Relaxed surfaces of Mn3Cr2H5 (P-3m1)

Miller indices refer to the conventional cell with roughly a = 2.7 Å, c = 11.1 Å. A slab's termination, or an adsorbate's site, needn't be the most stable one. Unless it was free, the lattice is the bulk crystal's, which may come from another functional.

A (0001) slab (4 Cr, 10 H and 6 Mn atoms, net moment 1.1 μB), relaxed in r2SCAN with the first 6 atoms held:
20
Lattice="2.7479 0 0 0 4.8786 0 0 0 25.4461" pbc="T T F"
H 0 0.119 11.594
H 1.374 2.558 11.594
Cr 1.374 0.965 12.718
Cr 0 3.405 12.718
H 0 0.098 13.846
H 1.374 2.538 13.846
H 1.374 4.174 7.31
Mn 0 0.024 8.248
Mn 1.374 2.431 8.231
H 1.374 0.826 9.432
H 0 3.376 9.406
Mn 0 1.734 10.46
Mn 1.374 4.161 10.518
Cr 0 1.668 14.956
Cr 1.374 4.127 14.997
H 0 0.13 16.04
H 1.374 2.436 16.024
Mn 1.374 0.96 17.243
Mn 0 3.4 17.263
H 0 1.583 18.178

A (0001) slab (4 Cr, 10 H and 6 Mn atoms), relaxed in r2SCAN with the first 8 atoms held:
20
Lattice="2.7479 0 0 0 4.8786 0 0 0 24.3231" pbc="T T F"
H 0 0.053 10.471
H 1.374 2.493 10.471
Cr 1.374 0.9 11.595
Cr 0 3.339 11.595
H 0 0.033 12.723
H 1.374 2.472 12.723
Cr 0 1.605 13.852
Cr 1.374 4.045 13.852
Mn 1.374 2.408 7.096
Mn 0 4.847 7.096
H 1.374 0.872 8.333
H 0 3.311 8.333
Mn 0 1.664 9.363
Mn 1.374 4.103 9.363
H 1.374 2.39 14.953
H 0 4.83 14.953
Mn 1.374 0.853 16.149
Mn 0 3.292 16.149
H 0 1.536 17.043
H 1.374 3.976 17.043

A (10-12) slab (12 Cr, 30 H and 18 Mn atoms, net moment 1.4 μB), relaxed in r2SCAN:
60
Lattice="2.7479 0 0 0 12.2118 0 0 0 27.9313" pbc="T T F"
H 0.007 4.321 6.533
H 1.381 2.188 6.721
Cr 1.381 5.285 7.263
H 0.007 6.484 7.558
Mn 0.007 2.7 7.699
H 1.381 9.821 7.682
Mn 0.007 0.019 8.442
Mn 0.007 9.538 8.763
H 1.381 7.94 9.137
Cr 1.381 4.33 9.393
Cr 0.007 6.653 9.466
H 0.007 2.941 9.769
Mn 1.381 1.674 10.007
H 0.007 0.392 10.421
H 0.007 5.007 10.631
Mn 1.381 11.225 10.611
H 0.007 9.725 10.947
Mn 1.381 8.497 11.082
H 0.007 7.16 11.416
Cr 0.007 3.426 11.64
Cr 1.381 5.763 11.827
H 1.381 2.098 11.911
Mn 0.007 0.678 12.256
H 1.381 11.521 12.598
Mn 0.007 10.196 12.833
H 1.381 4.109 12.917
H 1.381 8.805 13.106
Mn 0.007 7.465 13.379
Cr 1.381 2.404 13.794
H 1.381 6.062 13.764
H 0.007 1.085 14.133
Cr 0.007 4.789 14.079
Mn 1.381 11.899 14.492
H 0.007 10.584 14.773
H 0.007 3.192 14.883
Mn 1.381 9.202 15.046
H 0.007 7.889 15.275
Mn 1.381 6.545 15.621
H 0.007 5.223 15.822
Cr 0.007 1.429 16.061
Cr 1.381 3.806 16.234
H 1.381 0.002 16.471
Mn 0.007 10.897 16.796
H 1.381 9.672 16.945
H 1.381 2.187 17.333
Mn 0.007 8.183 17.268
H 1.381 6.81 17.447
Mn 0.007 5.52 17.874
H 1.381 4.23 18.214
Cr 1.381 0.535 18.405
Cr 0.007 2.87 18.497
H 0.007 11.473 18.747
Mn 1.381 9.871 19.115
Mn 1.381 7.18 19.438
Mn 1.381 4.489 20.194
H 0.007 9.588 20.197
H 1.381 0.711 20.313
Cr 0.007 1.91 20.601
H 0.007 4.994 21.168
H 1.381 2.864 21.343

A (01-11) slab (20 Cr, 50 H and 30 Mn atoms, net moment 4.7 μB), relaxed in r2SCAN with the first 38 atoms held:
100
Lattice="5.5993 0 0 -1.2914 11.4267 0 0 0 25.8207" pbc="T T F"
Mn 0.094 2.849 10.972
Mn 2.894 2.849 10.972
Cr 1.561 5.209 11.305
Cr 4.36 5.209 11.305
H 0.113 8.675 11.331
H 2.913 8.675 11.331
H -1.234 11.006 11.662
H 1.565 11.006 11.662
H 0.131 6.476 11.819
H 2.931 6.476 11.819
H 1.496 1.946 11.977
H 4.296 1.946 11.977
H 0.149 4.277 12.307
H 2.949 4.277 12.307
Cr 1.501 7.743 12.334
Cr 4.301 7.743 12.334
Mn 0.168 10.103 12.666
Mn 2.968 10.103 12.666
Mn 0.102 1.017 12.989
Mn 2.902 1.017 12.989
Mn 1.545 3.357 13.312
Mn 4.345 3.357 13.312
Cr 0.212 5.718 13.645
Cr 3.012 5.718 13.645
H 1.564 9.183 13.671
H 4.364 9.183 13.671
H 1.508 0.088 14.001
H 4.308 0.088 14.001
H 1.582 6.984 14.159
H 4.382 6.984 14.159
H 0.148 2.455 14.317
H 2.947 2.455 14.317
H 1.6 4.786 14.647
H 4.4 4.786 14.647
Cr 0.153 8.251 14.673
Cr 2.952 8.251 14.673
Mn -1.181 10.612 15.006
Mn 1.619 10.612 15.006
H 0.029 5.594 7.202
H 2.852 5.561 7.225
H 1.521 0.871 7.434
H 4.314 0.869 7.434
Cr 1.442 6.704 7.621
Cr 4.226 6.728 7.662
H -0.012 3.196 7.795
H 2.774 3.253 7.818
Mn 0.229 9.053 7.846
Mn 3.021 9.05 7.916
Mn 1.49 11.394 8.299
Mn 4.297 11.392 8.291
Mn 1.447 2.301 8.537
Mn 4.236 2.285 8.532
Cr 0.175 4.653 8.853
Cr 3.004 4.666 8.873
H 1.634 8.13 9.141
H 4.176 8.091 9.186
H 2.993 10.54 9.367
H 0.216 10.552 9.387
H 1.67 6.002 9.548
H 4.158 6.011 9.557
H 0.092 1.44 9.658
H 2.888 1.441 9.658
H 1.475 3.738 9.975
H 4.265 3.727 9.975
Cr 0.079 7.213 10
Cr 2.84 7.244 10.029
Mn 1.521 9.614 10.325
Mn 4.316 9.556 10.318
Mn 1.459 0.513 10.661
Mn 4.262 0.513 10.666
Mn 1.544 1.509 15.322
Mn 4.347 1.507 15.328
Mn 2.996 3.842 15.669
Mn 0.193 3.901 15.683
Cr 1.676 6.214 15.97
Cr 4.433 6.262 16.005
H 0.236 9.733 15.994
H 3.039 9.716 16.002
H 0.112 0.571 16.328
H 2.917 0.573 16.332
H 0.334 7.452 16.436
H 2.84 7.469 16.44
H 1.496 2.892 16.622
H 4.289 2.88 16.61
H 0.37 5.352 16.786
H 2.831 5.292 16.873
Cr 1.521 8.789 17.072
Cr 4.352 8.786 17.101
Mn 0.291 11.131 17.471
Mn 3.084 11.118 17.476
Mn 0.214 2.033 17.699
Mn 3.014 2.028 17.692
Mn 1.483 4.372 18.106
Mn 4.269 4.376 18.178
H 1.751 10.143 18.209
H -1.063 10.191 18.225
Cr 0.292 6.7 18.317
Cr 3.069 6.736 18.382
H 1.483 1.132 18.564
H 4.292 1.147 18.564

A (10-13) slab (24 Cr, 60 H and 36 Mn atoms), relaxed in r2SCAN with the first 40 atoms held:
120
Lattice="5.5993 0 0 -1.4964 13.2595 0 0 0 25.6198" pbc="T T F"
H 0.131 2.111 11.173
H 2.931 2.111 11.173
Cr 0.212 0.285 11.93
Cr 3.012 0.285 11.93
Mn 1.5 10.816 12.045
Mn 4.3 10.816 12.045
H 0.104 12.177 11.983
H 2.903 12.177 11.983
H 0.103 9.467 12.12
H 2.902 9.467 12.12
H 0.114 6.722 12.242
H 2.914 6.722 12.242
Mn 1.508 8.095 12.181
Mn 4.308 8.095 12.181
Mn 1.517 5.374 12.316
Mn 4.316 5.374 12.316
Cr 1.501 2.645 12.431
Cr 4.301 2.645 12.431
H 0.113 4.013 12.379
H 2.913 4.013 12.379
H 1.582 0.819 13.189
H 4.382 0.819 13.189
Cr 0.167 12.253 13.947
Cr 2.966 12.253 13.947
H 1.555 10.886 13.999
H 4.354 10.886 13.999
H 1.554 8.176 14.136
H 4.353 8.176 14.136
Mn 0.151 9.525 14.061
Mn 2.951 9.525 14.061
Mn 0.16 6.804 14.197
Mn 2.959 6.804 14.197
Mn 0.168 4.082 14.333
Mn 2.968 4.082 14.333
H 1.565 5.431 14.258
H 4.365 5.431 14.258
Cr 0.153 1.354 14.447
Cr 2.952 1.354 14.447
H 1.564 2.722 14.395
H 4.364 2.722 14.395
H 1.662 1.792 6.806
H 4.461 1.792 6.806
H -1.233 12.317 6.896
H 1.567 12.317 6.896
H 0.314 4.379 7.118
H 3.113 4.379 7.118
H -0.378 6.871 7.267
H 2.422 6.871 7.267
Mn 1.749 0.08 7.621
Mn 4.549 0.08 7.621
Cr 0.354 2.638 7.74
Cr 3.153 2.638 7.74
Cr 1.69 5.215 8.108
Cr 4.49 5.215 8.108
Mn 1.091 7.752 8.112
Mn 3.891 7.752 8.112
H 0.351 9.476 8.087
H 3.15 9.476 8.087
Mn 1.519 10.932 8.136
Mn 4.318 10.932 8.136
H 1.702 3.253 8.973
H 4.502 3.253 8.973
Cr 1.551 1.526 9.852
Cr 4.35 1.526 9.852
Mn 0.012 9.375 10.013
Mn 2.812 9.375 10.013
Mn 0.038 12.118 10.049
Mn 2.837 12.118 10.049
H 0.083 0.112 10.079
H 2.882 0.112 10.079
H 1.443 10.808 10.108
H 4.243 10.808 10.108
Cr 0.118 3.957 10.312
Cr 2.918 3.957 10.312
Mn 0.012 6.647 10.286
Mn 2.811 6.647 10.286
H 1.436 8.007 10.252
H 4.235 8.007 10.252
H 1.477 5.322 10.455
H 4.277 5.322 10.455
H -1.234 12.915 15.125
H 1.566 12.915 15.125
H 0.198 6.882 16.102
H 2.998 6.882 16.102
Mn 1.64 8.216 16.057
Mn 4.44 8.216 16.057
H 0.153 9.575 16.073
H 2.952 9.575 16.073
Cr -1.225 10.938 16.096
Cr 1.575 10.938 16.096
H 0.257 1.488 16.2
H 3.057 1.488 16.2
Mn 1.587 2.748 16.283
Mn 4.386 2.748 16.283
H 0.156 4.091 16.259
H 2.956 4.091 16.259
Mn 1.616 5.507 16.331
Mn 4.415 5.507 16.331
Cr 1.649 0.114 16.485
Cr 4.449 0.114 16.485
H -0.046 11.689 17.458
H 2.753 11.689 17.458
Mn 0.063 3.986 18.249
Mn 2.863 3.986 18.249
Mn 0.409 7.118 18.184
Mn 3.209 7.118 18.184
Cr -0.074 9.677 18.178
Cr 2.725 9.677 18.178
H 1.26 5.432 18.339
H 4.059 5.432 18.339
Cr 1.322 12.322 18.591
Cr 4.122 12.322 18.591
Mn 1.377 1.55 18.748
Mn 4.176 1.55 18.748
H 1.308 8.696 19.008
H 4.108 8.696 19.008
H 0.081 2.608 19.463
H 2.881 2.608 19.463
H 0.005 13.07 19.578
H 2.805 13.07 19.578
